Relaxed structures from a DFT study of interstitial Mn in SiC (P63mc)

They can include metastable forms and reference structures, such as a clean host or a free molecule. Learned potentials proposed many of the starting structures, and made any amorphous part.

A periodic cell (C48MnSi48, atomic moments summing to 2.5 μB), relaxed in r2SCAN:
97
Lattice="0 0 10.0772 9.2335 5.3309 0 0 10.6619 0" pbc="T T T"
Si 4.604 2.661 0.013
Si 3.077 5.348 0.013
Si 6.132 5.325 0.012
Si 1.535 8.002 0.011
Si 4.625 7.987 0.018
Si 7.688 7.999 0.009
Si 3.179 10.606 0.007
Si 6.168 10.657 0.017
Si 9.226 10.68 0.015
Si 7.677 13.316 0.012
Mn 1.508 0.87 1.244
C 1.527 2.777 1.925
C 0.003 5.346 1.9
C 3.085 5.345 1.898
C 6.147 5.325 1.899
C 9.149 5.295 1.897
C 1.542 7.974 1.897
C 4.632 7.981 1.902
C 7.669 8.013 1.895
C 3.201 10.586 1.948
C 6.178 10.66 1.901
C 4.625 13.331 1.898
C 7.69 13.319 1.898
Si 4.608 4.443 2.529
Si 1.546 4.483 2.542
Si 3.091 7.109 2.53
Si 6.151 7.095 2.53
Si 4.668 9.748 2.55
Si 7.705 9.786 2.53
Si 6.155 12.429 2.53
Si 9.226 12.441 2.529
Si 7.666 15.084 2.539
Si 9.17 7.182 2.593
Si 1.597 9.7 2.586
Si 3.121 12.441 2.559
C 4.609 4.44 4.423
C 7.681 4.435 4.428
C 1.538 4.46 4.432
C 3.08 7.112 4.425
C 6.157 7.101 4.425
C 1.541 9.765 4.447
C 4.639 9.759 4.439
C 7.7 9.774 4.425
C 3.079 12.438 4.434
C 6.152 12.434 4.423
C 9.23 12.445 4.424
C 9.223 7.113 4.45
Si 1.541 2.678 5.042
Si 3.078 5.337 5.05
Si 6.148 5.325 5.048
Si 3.094 10.654 5.044
Si 7.688 13.324 5.048
Si 9.224 15.985 5.042
Si 0 5.339 5.05
Si 1.54 7.987 5.058
Si 4.623 7.991 5.055
Si 7.684 8.003 5.059
Si 6.163 10.659 5.054
Si 4.619 13.327 5.051
C 1.536 2.674 6.928
C 4.615 2.665 6.934
C 3.077 5.336 6.934
C 6.146 5.327 6.932
C 9.223 5.327 6.928
C 1.539 7.991 6.938
C 4.618 7.992 6.94
C 7.686 8.002 6.936
C 3.084 10.656 6.929
C 6.159 10.662 6.938
C 9.23 10.667 6.935
C 7.687 13.323 6.932
Si 7.679 6.224 7.549
Si 1.54 11.55 7.532
Si 9.229 14.204 7.549
Si 3.08 3.561 7.556
Si 6.152 3.553 7.568
Si 1.538 6.217 7.571
Si 4.614 6.219 7.57
Si 3.079 8.879 7.563
Si 6.151 8.888 7.573
Si 9.225 8.892 7.557
Si 4.622 11.551 7.561
Si 7.693 11.551 7.57
C 1.503 0.89 9.382
C 3.092 3.579 9.446
C 7.645 6.231 9.437
C 9.206 8.913 9.447
C 9.216 14.181 9.439
C 6.147 3.551 9.463
C 1.537 6.224 9.464
C 4.612 6.22 9.462
C 3.085 8.861 9.454
C 6.153 8.887 9.466
C 4.641 11.555 9.452
C 7.691 11.552 9.462
Si 1.533 2.784 10.048
Si 9.116 5.274 10.001

A periodic cell (C48MnSi48, charge +2, atomic moments summing to 0.9 μB), relaxed in r2SCAN:
97
Lattice="0 0 10.0772 9.2335 5.3309 0 0 10.6619 0" pbc="T T T"
Si 0.006 5.322 0.001
Si 3.088 5.322 0.001
Si 6.164 5.326 0.001
Si 4.622 7.988 0.001
Si 6.163 10.658 0.001
Si 7.705 13.319 0.001
C 1.545 2.649 1.917
C 0.002 5.308 1.892
C 3.091 5.308 1.892
C 6.174 5.336 1.893
C 1.546 7.9 1.858
C 4.608 7.992 1.892
C 7.623 8.034 1.858
C 0.015 10.66 1.917
C 3.076 10.659 1.917
C 6.153 10.668 1.892
C 7.718 13.324 1.893
C 4.702 13.365 1.857
Si 9.085 7.189 2.444
Si 1.545 9.589 2.444
Si 3.238 12.52 2.442
Si 1.546 4.449 2.543
Si 4.641 4.461 2.526
Si 3.097 7.072 2.525
Si 6.13 7.103 2.525
Si 4.635 9.759 2.543
Si 7.682 9.792 2.525
Si 6.194 12.434 2.526
Si 9.226 12.402 2.525
Si 7.689 15.09 2.543
Mn 1.546 11.544 3.282
C 0.01 1.768 4.423
C 4.62 4.434 4.415
C 1.546 4.451 4.426
C 0.006 7.104 4.416
C 3.085 7.105 4.416
C 6.164 7.099 4.416
C 1.546 9.771 4.423
C 4.637 9.759 4.426
C 7.705 9.765 4.416
C 3.08 12.429 4.425
C 6.16 12.429 4.415
C 7.687 15.089 4.426
Si 1.546 7.973 5.05
Si 7.688 7.997 5.05
Si 1.546 2.718 5.091
Si 0.003 5.33 5.053
Si 3.09 5.331 5.053
Si 6.155 5.325 5.053
Si 4.627 7.982 5.053
Si 3.137 10.625 5.091
Si 6.171 10.656 5.053
Si 4.638 13.328 5.051
Si 7.699 13.312 5.053
Si 9.189 15.956 5.091
C 0.005 5.324 6.934
C 3.088 5.324 6.933
C 6.163 5.326 6.933
C 1.546 7.993 6.931
C 4.623 7.987 6.934
C 7.705 7.988 6.931
C 0.006 10.654 6.95
C 6.165 10.657 6.933
C 4.622 13.319 6.931
C 7.704 13.319 6.933
C 1.546 2.661 6.95
C 3.088 10.653 6.95
Si 0.004 3.552 7.568
Si 3.091 3.552 7.568
Si 1.548 6.205 7.557
Si 4.625 6.212 7.567
Si 7.697 6.213 7.568
Si 0.006 8.872 7.568
Si 3.089 8.872 7.568
Si 6.158 8.882 7.556
Si 1.548 11.544 7.564
Si 4.632 11.544 7.568
Si 7.703 11.544 7.567
Si 6.171 14.212 7.557
C 1.548 6.199 9.447
C 6.152 8.885 9.447
C 6.177 14.216 9.447
C 0.006 3.545 9.465
C 3.09 3.545 9.465
C 4.626 6.213 9.461
C 7.704 6.217 9.465
C 0.012 8.878 9.465
C 3.083 8.877 9.465
C 1.548 11.544 9.458
C 4.625 11.548 9.465
C 7.704 11.544 9.461
Si 1.547 7.965 10.046
Si 7.681 8.002 10.046
Si 4.646 13.333 10.045
Si 1.546 2.652 10.065
Si 0.014 10.659 10.066
Si 3.08 10.658 10.065

A periodic cell (C48MnSi48, charge +2, atomic moments summing to 2.6 μB), relaxed in r2SCAN:
97
Lattice="0 0 10.0772 9.2335 5.3309 0 0 10.6619 0" pbc="T T T"
Si 0.003 5.322 0.001
Si 3.083 5.321 0.002
Si 4.62 7.986 0.001
Si 6.16 10.654 0.002
C 4.71 13.37 1.848
C 1.537 2.641 1.918
C 3.082 5.306 1.893
C 6.163 5.336 1.889
C 1.541 7.912 1.858
C 4.605 7.988 1.892
C 7.632 8.024 1.858
C 9.231 10.639 1.891
C 3.066 10.656 1.918
C 6.146 10.661 1.894
C 7.712 13.314 1.888
C 9.21 15.968 1.868
Si 9.094 7.14 2.434
Si 1.507 9.62 2.434
Si 3.241 12.522 2.395
Si 1.536 4.444 2.541
Si 4.636 4.463 2.525
Si 3.09 7.076 2.523
Si 6.131 7.102 2.521
Si 4.627 9.753 2.541
Si 7.683 9.783 2.523
Si 6.193 12.428 2.525
Si 9.225 12.404 2.521
Si 7.678 15.084 2.522
Mn 1.654 11.606 3.455
C 4.626 4.443 4.415
C 1.545 4.459 4.425
C 0.01 7.106 4.413
C 3.088 7.107 4.415
C 6.168 7.101 4.413
C 9.23 7.088 4.416
C 1.53 9.764 4.415
C 4.644 9.754 4.426
C 7.708 9.767 4.415
C 6.17 12.43 4.415
C 7.685 15.088 4.415
C 3.143 12.466 4.455
Si 6.159 5.329 5.048
Si 1.548 7.97 5.049
Si 7.686 8.001 5.049
Si 7.704 13.315 5.048
Si 1.548 2.745 5.111
Si 0.001 5.335 5.052
Si 3.094 5.333 5.052
Si 4.63 7.978 5.052
Si 3.161 10.614 5.111
Si 6.176 10.658 5.052
Si 4.668 13.346 5.068
Si 9.178 15.949 5.094
C 0.005 5.326 6.933
C 3.088 5.324 6.932
C 6.163 5.327 6.927
C 1.549 7.992 6.928
C 4.624 7.986 6.933
C 7.706 7.99 6.928
C 0.002 10.652 6.949
C 6.164 10.657 6.932
C 4.634 13.326 6.946
C 7.705 13.318 6.927
C 1.546 2.663 6.958
C 3.089 10.652 6.958
Si -0.001 3.556 7.571
Si 3.097 3.554 7.572
Si 1.547 6.205 7.557
Si 4.626 6.211 7.566
Si 7.692 6.216 7.564
Si 0.006 8.867 7.564
Si 3.089 8.866 7.571
Si 6.158 8.881 7.557
Si 1.543 11.541 7.564
Si 4.637 11.549 7.572
Si 7.702 11.545 7.566
Si 6.179 14.218 7.561
C 1.545 6.198 9.447
C 6.151 8.883 9.447
C 6.181 14.219 9.445
C 0.002 3.545 9.465
C 3.087 3.542 9.468
C 4.62 6.211 9.459
C 7.694 6.218 9.452
C 0.009 8.868 9.452
C 3.081 8.874 9.465
C 1.536 11.537 9.455
C 4.621 11.547 9.468
C 7.699 11.54 9.459
Si 1.542 7.965 10.047
Si 7.679 7.997 10.048
Si 4.651 13.336 10.039
Si 1.54 2.646 10.062
Si 6.16 5.328 10.075
Si 3.071 10.655 10.062
Si 7.704 13.315 10.075
Si 9.224 15.976 10.05

A periodic cell (C48MnSi48, charge +2, atomic moments summing to 4.3 μB), relaxed in r2SCAN:
97
Lattice="0 0 10.0772 9.2335 5.3309 0 0 10.6619 0" pbc="T T T"
Si 3.089 5.323 -0.001
Si 6.163 5.328 0
Si 4.621 7.986 -0.001
Si 6.165 10.659 -0.001
Si 7.705 13.318 -0.001
C 1.546 2.663 1.88
C 0.002 5.312 1.889
C 3.091 5.313 1.889
C 6.17 5.334 1.889
C 1.546 7.913 1.856
C 4.611 7.99 1.889
C 7.636 8.027 1.856
C 0.002 10.652 1.88
C 3.088 10.653 1.88
C 6.156 10.665 1.889
C 7.714 13.321 1.889
C 4.69 13.358 1.855
Si 9.125 7.165 2.402
Si 1.543 9.635 2.402
Si 3.198 12.498 2.4
Si 1.545 4.448 2.521
Si 4.636 4.455 2.52
Si 3.095 7.078 2.52
Si 6.136 7.102 2.52
Si 4.633 9.76 2.521
Si 7.687 9.787 2.52
Si 6.186 12.432 2.52
Si 9.228 12.408 2.52
Si 7.69 15.09 2.521
Mn 1.547 11.545 3.662
C 4.623 4.44 4.411
C 1.546 4.469 4.415
C 0.003 7.099 4.412
C 3.089 7.099 4.411
C 6.158 7.098 4.412
C 9.188 7.13 4.434
C 1.544 9.708 4.434
C 4.652 9.749 4.415
C 7.702 9.772 4.412
C 6.166 12.429 4.411
C 3.136 12.462 4.436
C 7.672 15.08 4.415
Si 3.097 5.333 5.047
Si 6.149 5.33 5.048
Si 4.626 7.975 5.047
Si 6.177 10.661 5.047
Si 9.229 10.664 5.047
Si 7.7 13.305 5.047
Si 1.546 2.776 5.127
Si 1.546 7.942 5.057
Si 7.66 8.014 5.058
Si 3.187 10.596 5.127
Si 4.666 13.344 5.058
Si 9.139 15.927 5.126
C 0.005 5.324 6.928
C 3.089 5.324 6.928
C 6.163 5.327 6.928
C 1.547 7.982 6.934
C 4.622 7.987 6.928
C 7.696 7.993 6.935
C 6.165 10.658 6.928
C 4.631 13.324 6.935
C 7.705 13.318 6.928
C 1.546 2.668 6.963
C -0.001 10.65 6.962
C 3.093 10.65 6.963
Si 3.102 3.558 7.57
Si 1.548 6.2 7.56
Si 4.625 6.213 7.564
Si 7.687 6.221 7.571
Si 0.007 8.86 7.571
Si 3.088 8.859 7.571
Si 6.153 8.884 7.56
Si 9.227 8.889 7.571
Si 1.547 11.543 7.564
Si 7.703 11.543 7.564
Si 4.642 11.551 7.57
Si 6.176 14.215 7.56
C 1.548 6.195 9.447
C 6.149 8.887 9.447
C 6.181 14.218 9.446
C 0.001 3.548 9.458
C 3.095 3.548 9.457
C 4.626 6.212 9.456
C 7.699 6.22 9.458
C 0.013 8.871 9.457
C 3.083 8.871 9.458
C 1.548 11.544 9.45
C 7.703 11.544 9.456
C 4.63 11.551 9.457
Si 1.547 2.662 10.05
Si 1.547 7.963 10.046
Si 7.68 8.003 10.046
Si 0.005 10.653 10.049
Si 3.089 10.653 10.05
Si 4.648 13.334 10.045
Si 0.004 5.323 10.076

A periodic cell (C48MnSi48, charge +4, atomic moments summing to 2.7 μB), relaxed in r2SCAN:
97
Lattice="0 0 10.0772 9.2335 5.3309 0 0 10.6619 0" pbc="T T T"
C 4.714 13.373 1.847
C 1.545 2.63 1.925
C 0.004 5.303 1.891
C 3.091 5.305 1.89
C 6.18 5.338 1.89
C 1.546 7.885 1.851
C 4.604 7.994 1.89
C 7.613 8.041 1.851
C 0.032 10.669 1.93
C 3.06 10.667 1.926
C 6.149 10.669 1.89
C 7.721 13.328 1.891
Si 9.075 7.196 2.393
Si 1.544 9.576 2.391
Si 3.248 12.527 2.385
Si 1.548 4.456 2.545
Si 4.644 4.466 2.521
Si 3.102 7.069 2.522
Si 6.125 7.104 2.522
Si 4.643 9.756 2.545
Si 7.681 9.798 2.521
Si 6.198 12.433 2.521
Si 9.222 12.397 2.522
Si 7.682 15.086 2.548
Mn 1.546 11.542 3.455
C 0.03 1.758 4.396
C 4.612 4.433 4.41
C 1.547 4.465 4.425
C 0.003 7.109 4.413
C 3.088 7.114 4.413
C 6.168 7.093 4.413
C 1.546 9.792 4.397
C 4.649 9.751 4.425
C 7.715 9.763 4.413
C 3.058 12.416 4.398
C 6.153 12.423 4.41
C 7.675 15.082 4.427
Si 1.543 2.768 5.126
Si -0.001 5.336 5.062
Si 3.093 5.338 5.061
Si 6.146 5.325 5.062
Si 1.543 7.943 5.06
Si 4.63 7.976 5.061
Si 7.66 8.012 5.06
Si 3.178 10.598 5.126
Si 6.178 10.654 5.059
Si 4.659 13.342 5.058
Si 7.693 13.305 5.061
Si 9.144 15.931 5.125
C 0.004 5.326 6.936
C 3.09 5.327 6.935
C 6.161 5.325 6.934
C 1.545 7.999 6.93
C 4.624 7.986 6.935
C 7.711 7.985 6.929
C 6.167 10.657 6.933
C 4.616 13.314 6.928
C 7.701 13.317 6.933
C 1.547 2.661 6.957
C 0.005 10.653 6.957
C 3.087 10.652 6.957
Si 0.001 3.559 7.572
Si 3.096 3.559 7.571
Si 1.548 6.201 7.558
Si 4.626 6.213 7.574
Si 7.688 6.214 7.573
Si 0 8.864 7.572
Si 3.092 8.864 7.573
Si 6.154 8.884 7.557
Si 1.547 11.543 7.562
Si 4.64 11.544 7.572
Si 7.702 11.544 7.574
Si 6.173 14.214 7.558
C 1.547 6.197 9.443
C 6.152 8.885 9.443
C 1.549 11.544 9.448
C 6.179 14.218 9.443
C 0.007 3.545 9.468
C 3.091 3.546 9.466
C 4.627 6.214 9.464
C 7.706 6.219 9.467
C 0.014 8.878 9.467
C 3.081 8.876 9.468
C 4.626 11.548 9.467
C 7.703 11.544 9.463
Si 1.549 2.651 10.041
Si 1.546 7.958 10.036
Si 7.677 8.006 10.036
Si 0.017 10.66 10.043
Si 3.079 10.659 10.042
Si 4.653 13.336 10.032
Si 0.005 5.325 10.076
Si 3.089 5.326 10.075
Si 6.164 5.327 10.074
Si 4.624 7.988 10.075
Si 6.166 10.656 10.075
Si 7.703 13.318 10.074

A periodic cell (C48MnSi48, charge +4, atomic moments summing to 1.2 μB), relaxed in r2SCAN:
97
Lattice="0 0 10.0772 9.2335 5.3309 0 0 10.6619 0" pbc="T T T"
Si 0.002 5.342 0.007
Si 3.085 5.341 0.007
Si 6.163 5.345 0.007
Si 4.62 8.005 0.006
Si 6.161 10.677 0.006
Si 7.704 13.34 0.007
C 4.704 2.725 1.849
C 0.03 0.028 1.932
C 1.532 2.655 1.926
C 3.083 5.319 1.894
C 6.173 5.354 1.894
C 1.538 7.904 1.855
C 4.596 8.009 1.893
C 7.605 8.056 1.855
C 3.057 10.676 1.926
C 6.141 10.687 1.893
C 9.226 10.652 1.893
C 7.715 13.346 1.894
Si 3.243 1.883 2.404
Si 9.066 7.224 2.438
Si 1.546 9.586 2.437
Si 4.639 4.481 2.527
Si 3.093 7.083 2.528
Si 6.119 7.121 2.527
Si 7.673 9.814 2.528
Si 9.218 12.416 2.527
Si 6.192 12.454 2.526
Si 7.685 4.447 2.553
Si 1.536 4.472 2.551
Si 4.633 9.772 2.551
Mn 1.581 0.924 3.339
C 0.009 1.773 4.408
C 3.055 1.774 4.406
C 4.607 4.447 4.414
C 7.676 4.442 4.43
C 1.536 4.473 4.429
C 3.077 7.122 4.416
C 6.157 7.112 4.415
C 1.532 9.799 4.408
C 4.634 9.771 4.428
C 7.697 9.782 4.417
C 6.146 12.443 4.414
C 9.229 12.455 4.416
Si 4.635 2.687 5.052
Si 1.519 2.759 5.11
Si 3.08 5.349 5.057
Si 6.141 5.338 5.056
Si 9.167 5.303 5.102
Si 1.536 7.979 5.052
Si 4.618 7.99 5.058
Si 7.668 8.018 5.051
Si 3.141 10.614 5.109
Si 6.163 10.672 5.057
Si 9.219 10.682 5.058
Si 7.685 13.328 5.057
C 4.61 2.671 6.928
C 3.081 5.339 6.934
C 6.155 5.343 6.933
C 1.538 8.011 6.93
C 4.615 8.002 6.934
C 7.699 8.003 6.929
C 6.156 10.675 6.934
C 9.229 10.671 6.934
C 7.696 13.335 6.933
C 1.535 2.675 6.954
C 9.23 5.339 6.952
C 3.077 10.668 6.953
Si 1.531 0.894 7.568
Si 3.076 3.568 7.574
Si 6.157 3.566 7.56
Si 1.533 6.219 7.56
Si 4.611 6.225 7.575
Si 7.683 6.227 7.574
Si 3.076 8.88 7.575
Si 6.143 8.896 7.561
Si 9.219 8.901 7.575
Si 4.62 11.557 7.574
Si 7.688 11.559 7.575
Si 9.225 14.219 7.574
C 6.171 3.572 9.441
C 1.54 6.214 9.445
C 6.143 8.902 9.445
C 1.541 0.899 9.455
C 3.081 3.559 9.466
C 4.618 6.227 9.462
C 7.698 6.234 9.467
C 0.006 8.896 9.468
C 3.074 8.893 9.467
C 9.23 8.891 9.467
C 4.615 11.564 9.466
C 7.695 11.561 9.462
Si 4.647 2.692 10.042
Si 1.543 7.979 10.048
Si 7.674 8.022 10.048
Si 0.015 0.018 10.067
Si 1.541 2.668 10.06
Si 3.073 10.677 10.06

A periodic cell (C92MnSi92, charge +3, atomic moments summing to 1.8 μB), relaxed in r2SCAN:
185
Lattice="1.5389 7.9964 10.0772 10.7724 7.9964 0 -9.2335 10.6619 0" pbc="T T T"
Si -1.543 7.992 0.002
Si 1.536 7.993 0.006
Si 4.618 7.992 0.002
Si -3.076 10.656 0
Si -0.004 10.654 0.006
Si 3.073 10.654 0.005
Si 1.536 13.317 0
Si 0 15.995 -0.001
C 9.143 10.713 1.847
C -4.529 13.377 1.843
C 3.076 15.887 1.848
C 1.533 2.647 1.921
C -0.001 5.327 1.89
C 3.077 5.324 1.889
C -4.625 7.998 1.889
C -1.543 7.993 1.89
C 1.539 7.992 1.893
C 4.618 7.994 1.889
C 7.704 8.002 1.89
C -6.176 10.666 1.922
C -3.084 10.662 1.891
C -0.005 10.656 1.891
C 3.071 10.655 1.891
C 6.138 10.659 1.886
C -1.521 13.331 1.887
C 1.537 13.308 1.887
C 4.618 13.307 1.886
C 7.679 13.338 1.884
C -3.065 16.005 1.884
C 0.009 15.998 1.89
C 1.569 18.675 1.928
Si 10.605 9.882 2.428
Si -5.99 12.535 2.402
Si 3.087 17.568 2.43
Si -1.561 4.484 2.518
Si 1.536 4.47 2.541
Si -3.08 7.111 2.52
Si -0.001 7.113 2.521
Si 3.077 7.111 2.52
Si 6.158 7.113 2.52
Si -4.596 9.757 2.542
Si -1.536 9.765 2.522
Si 1.535 9.768 2.523
Si 4.606 9.77 2.522
Si 7.65 9.77 2.521
Si -3.034 12.434 2.517
Si 0.004 12.426 2.522
Si 3.077 12.426 2.525
Si 6.153 12.431 2.523
Si -4.597 15.143 2.515
Si -1.537 15.107 2.521
Si 1.514 15.063 2.523
Si 4.641 15.062 2.522
Si -0.016 17.761 2.546
Mn 3.112 19.566 3.333
C 1.54 4.465 4.422
C 0.001 7.112 4.414
C 3.078 7.111 4.414
C -4.599 9.761 4.423
C -1.534 9.771 4.415
C 1.54 9.772 4.417
C 4.618 9.772 4.416
C 7.696 9.77 4.411
C -6.174 12.427 4.401
C -3.082 12.433 4.407
C -0.002 12.438 4.416
C 3.076 12.436 4.419
C 6.155 12.438 4.417
C 9.237 12.438 4.41
C -4.622 15.102 4.407
C -1.544 15.101 4.413
C 1.536 15.105 4.413
C 4.617 15.104 4.413
C 7.699 15.101 4.413
C -3.085 17.767 4.414
C -0.019 17.759 4.426
C 3.071 17.786 4.407
C 1.551 20.422 4.405
Si -0.011 5.35 5.047
Si -1.537 7.997 5.042
Si 1.54 8 5.039
Si 4.614 7.999 5.039
Si -3.058 10.659 5.047
Si 0.004 10.66 5.041
Si 3.077 10.659 5.04
Si 6.149 10.665 5.042
Si 9.206 10.677 5.042
Si -4.587 13.342 5.042
Si -1.535 13.329 5.041
Si 1.539 13.318 5.044
Si 4.614 13.318 5.043
Si 7.689 13.328 5.041
Si -6.147 16.01 5.047
Si -3.075 15.995 5.043
Si -0.011 15.977 5.049
Si 3.077 15.958 5.046
Si 6.166 15.972 5.05
Si -1.559 18.656 5.048
Si 1.472 18.619 5.099
Si 4.682 18.605 5.103
Si 3.066 21.406 5.101
C 1.541 8 6.929
C -3.08 10.658 6.926
C 0 10.663 6.932
C 3.079 10.665 6.93
C 6.159 10.661 6.931
C -4.626 13.319 6.916
C -1.545 13.326 6.924
C 1.538 13.328 6.93
C 4.618 13.327 6.929
C 7.7 13.329 6.924
C 10.775 13.331 6.93
C -6.155 15.994 6.932
C -3.082 15.992 6.928
C -0.005 15.987 6.931
C 3.075 15.999 6.923
C 6.157 15.989 6.931
C 9.238 15.994 6.929
C -4.618 18.659 6.929
C -1.543 18.656 6.931
C 1.532 18.653 6.949
C 4.613 18.653 6.947
C 0.011 21.318 6.918
C 3.075 21.321 6.944
Si 3.079 8.889 7.545
Si 7.698 11.556 7.545
Si 0.002 8.885 7.555
Si -1.543 11.551 7.551
Si 1.54 11.551 7.554
Si 4.617 11.551 7.553
Si -3.077 14.217 7.554
Si -0.005 14.21 7.56
Si 3.078 14.209 7.558
Si 6.159 14.211 7.56
Si 9.234 14.22 7.559
Si -7.695 16.89 7.557
Si -4.615 16.886 7.556
Si -1.543 16.877 7.563
Si 1.53 16.867 7.572
Si 4.62 16.864 7.572
Si 7.699 16.876 7.561
Si -3.081 19.545 7.556
Si -0.014 19.546 7.57
Si 3.071 19.541 7.574
Si 6.164 19.544 7.566
Si 1.531 22.223 7.568
Si 4.623 22.215 7.558
C 3.081 8.889 9.45
C -1.555 11.556 9.44
C -3.087 14.214 9.448
C -1.52 22.219 9.435
C 4.616 22.195 9.441
C 1.54 11.552 9.46
C 4.619 11.55 9.457
C -0.004 14.212 9.453
C 3.078 14.215 9.452
C 6.158 14.212 9.453
C 9.24 14.22 9.453
C -4.619 16.883 9.46
C -1.543 16.879 9.455
C 1.536 16.875 9.458
C 4.614 16.874 9.457
C 7.696 16.879 9.454
C 10.778 16.885 9.462
C -3.079 19.547 9.46
C -0.002 19.547 9.458
C 3.073 19.54 9.455
C 6.149 19.54 9.452
C 1.543 22.213 9.455
C 3.082 24.883 9.461
Si -0.022 10.677 10.033
Si 3.079 10.658 10.049
Si -3.052 21.337 10.028
Si 4.617 23.964 10.035
Si 1.552 8.006 10.055
Si -1.546 13.331 10.071
Si 1.537 13.334 10.075
Si 4.618 13.333 10.074
Si 7.702 13.334 10.07
Si -3.077 15.989 10.074
Si 9.234 15.993 10.075
Si -4.624 18.664 10.051
Si 7.687 18.654 10.074
Si 0.007 21.324 10.076
Si 6.156 21.312 10.076

A periodic cell (C92MnSi92, charge +1), relaxed in r2SCAN:
185
Lattice="1.5389 7.9964 10.0772 10.7724 7.9964 0 -9.2335 10.6619 0" pbc="T T T"
Si 1.538 2.656 0.004
Si -0.001 5.33 0.003
Si 3.076 5.331 0.003
Si -4.616 7.997 0.002
Si -1.539 7.994 0.003
Si 1.538 7.994 0.002
Si 4.615 7.995 0.001
Si 7.693 7.995 0.002
Si -9.228 10.664 0.003
Si -6.164 10.665 0.004
Si -3.078 10.659 0.003
Si -0.002 10.658 0
Si -0.002 15.992 0.001
C 1.538 2.659 1.917
C -0.001 5.331 1.893
C 3.077 5.33 1.893
C -4.62 7.997 1.892
C -1.54 7.994 1.891
C 1.537 7.995 1.89
C 4.615 7.995 1.89
C 7.696 7.998 1.892
C -6.162 10.665 1.916
C -3.078 10.66 1.893
C -0.004 10.655 1.888
C 3.072 10.658 1.887
C 6.14 10.659 1.886
C 9.155 10.707 1.852
C -1.523 13.328 1.887
C 1.537 13.309 1.884
C 4.621 13.31 1.885
C 7.683 13.338 1.888
C -4.539 13.372 1.853
C 3.077 15.901 1.851
C -3.068 16.004 1.888
C 0.001 15.99 1.892
C 1.543 18.66 1.916
Si -1.556 4.476 2.522
Si 1.538 4.452 2.539
Si -3.079 7.113 2.523
Si 0.001 7.111 2.524
Si 3.075 7.111 2.523
Si 6.155 7.113 2.523
Si -4.611 9.768 2.537
Si -1.537 9.768 2.523
Si 1.536 9.771 2.52
Si 4.606 9.771 2.519
Si 7.657 9.771 2.521
Si 10.617 9.862 2.475
Si -3.04 12.435 2.521
Si 0.005 12.427 2.519
Si 3.078 12.43 2.519
Si 6.154 12.431 2.52
Si -6.001 12.528 2.475
Si -4.6 15.138 2.522
Si -1.538 15.104 2.523
Si 1.519 15.069 2.52
Si 4.636 15.07 2.521
Si 3.077 17.589 2.476
Si -0.009 17.763 2.538
Mn 3.077 19.545 3.246
C 1.537 4.453 4.425
C -0.004 7.109 4.418
C 3.076 7.109 4.418
C -4.609 9.765 4.422
C -1.539 9.772 4.417
C 1.537 9.771 4.415
C 4.614 9.772 4.415
C 7.69 9.774 4.414
C -6.134 12.449 4.429
C -3.074 12.438 4.411
C 0 12.435 4.414
C 3.076 12.434 4.414
C 6.154 12.437 4.415
C 9.229 12.44 4.414
C -4.614 15.106 4.414
C -1.54 15.102 4.416
C 1.537 15.097 4.412
C 4.615 15.097 4.413
C 7.693 15.103 4.417
C 3.076 17.742 4.429
C -3.08 17.77 4.417
C -0.012 17.761 4.424
C 1.515 20.445 4.428
Si -0.007 5.338 5.045
Si -1.541 7.997 5.042
Si 1.536 7.997 5.04
Si 4.614 7.997 5.04
Si -3.071 10.661 5.042
Si 0 10.659 5.041
Si 3.075 10.659 5.039
Si 6.148 10.662 5.042
Si 9.221 10.667 5.041
Si -4.604 13.332 5.04
Si -1.535 13.326 5.041
Si 1.538 13.318 5.043
Si 4.614 13.319 5.043
Si 7.689 13.328 5.042
Si -6.151 15.999 5.044
Si -3.075 15.995 5.043
Si -0.003 15.982 5.045
Si 3.076 15.976 5.043
Si 6.156 15.983 5.045
Si -1.549 18.659 5.045
Si 1.505 18.637 5.067
Si 4.646 18.637 5.067
Si 3.076 21.357 5.065
C 1.538 7.995 6.93
C -3.079 10.66 6.926
C -0.003 10.66 6.931
C 3.076 10.658 6.929
C 6.154 10.661 6.931
C -4.612 13.326 6.922
C -1.538 13.328 6.926
C 1.538 13.323 6.93
C 4.614 13.324 6.931
C 7.692 13.33 6.927
C 10.769 13.328 6.931
C -6.154 15.991 6.932
C -3.076 15.994 6.931
C 0 15.989 6.931
C 3.076 15.987 6.926
C 6.154 15.989 6.93
C 9.231 15.992 6.93
C -4.618 18.658 6.93
C -1.541 18.659 6.932
C 1.536 18.656 6.938
C 4.615 18.656 6.936
C -0.001 21.324 6.924
C 3.076 21.321 6.934
Si -0.002 8.882 7.559
Si 3.076 8.883 7.558
Si 1.539 11.547 7.56
Si 4.612 11.548 7.56
Si -1.544 11.553 7.552
Si 7.695 11.555 7.553
Si -3.074 14.218 7.559
Si 0.001 14.212 7.562
Si 3.076 14.21 7.562
Si 6.152 14.213 7.562
Si 9.23 14.217 7.561
Si -7.696 16.882 7.559
Si -4.614 16.883 7.56
Si -1.537 16.88 7.562
Si 1.538 16.874 7.564
Si 4.615 16.873 7.563
Si 7.692 16.879 7.56
Si -3.081 19.545 7.561
Si -0.005 19.549 7.563
Si 3.076 19.543 7.561
Si 6.158 19.546 7.56
Si 1.535 22.214 7.561
Si 4.622 22.206 7.553
C -1.552 11.556 9.442
C -1.527 22.219 9.442
C 4.618 22.197 9.44
C 3.076 8.883 9.457
C 1.538 11.547 9.46
C 4.615 11.547 9.46
C -3.08 14.218 9.453
C 0 14.213 9.457
C 3.076 14.213 9.457
C 6.154 14.213 9.456
C 9.235 14.217 9.455
C -4.618 16.882 9.459
C -1.539 16.881 9.457
C 1.538 16.878 9.455
C 4.615 16.878 9.454
C 7.694 16.879 9.455
C 10.773 16.88 9.459
C -3.081 19.546 9.46
C -0.003 19.546 9.456
C 3.075 19.542 9.451
C 6.153 19.544 9.451
C 1.541 22.212 9.453
C 3.078 24.877 9.458
Si -0.02 10.671 10.044
Si -3.06 21.334 10.044
Si 4.617 23.966 10.043
Si -1.543 13.33 10.075
Si 7.697 13.332 10.076
Si 4.614 18.655 10.076
Si 7.688 18.656 10.074
Si 0.005 21.324 10.076
Si 3.077 21.316 10.073
Si 6.158 21.317 10.074
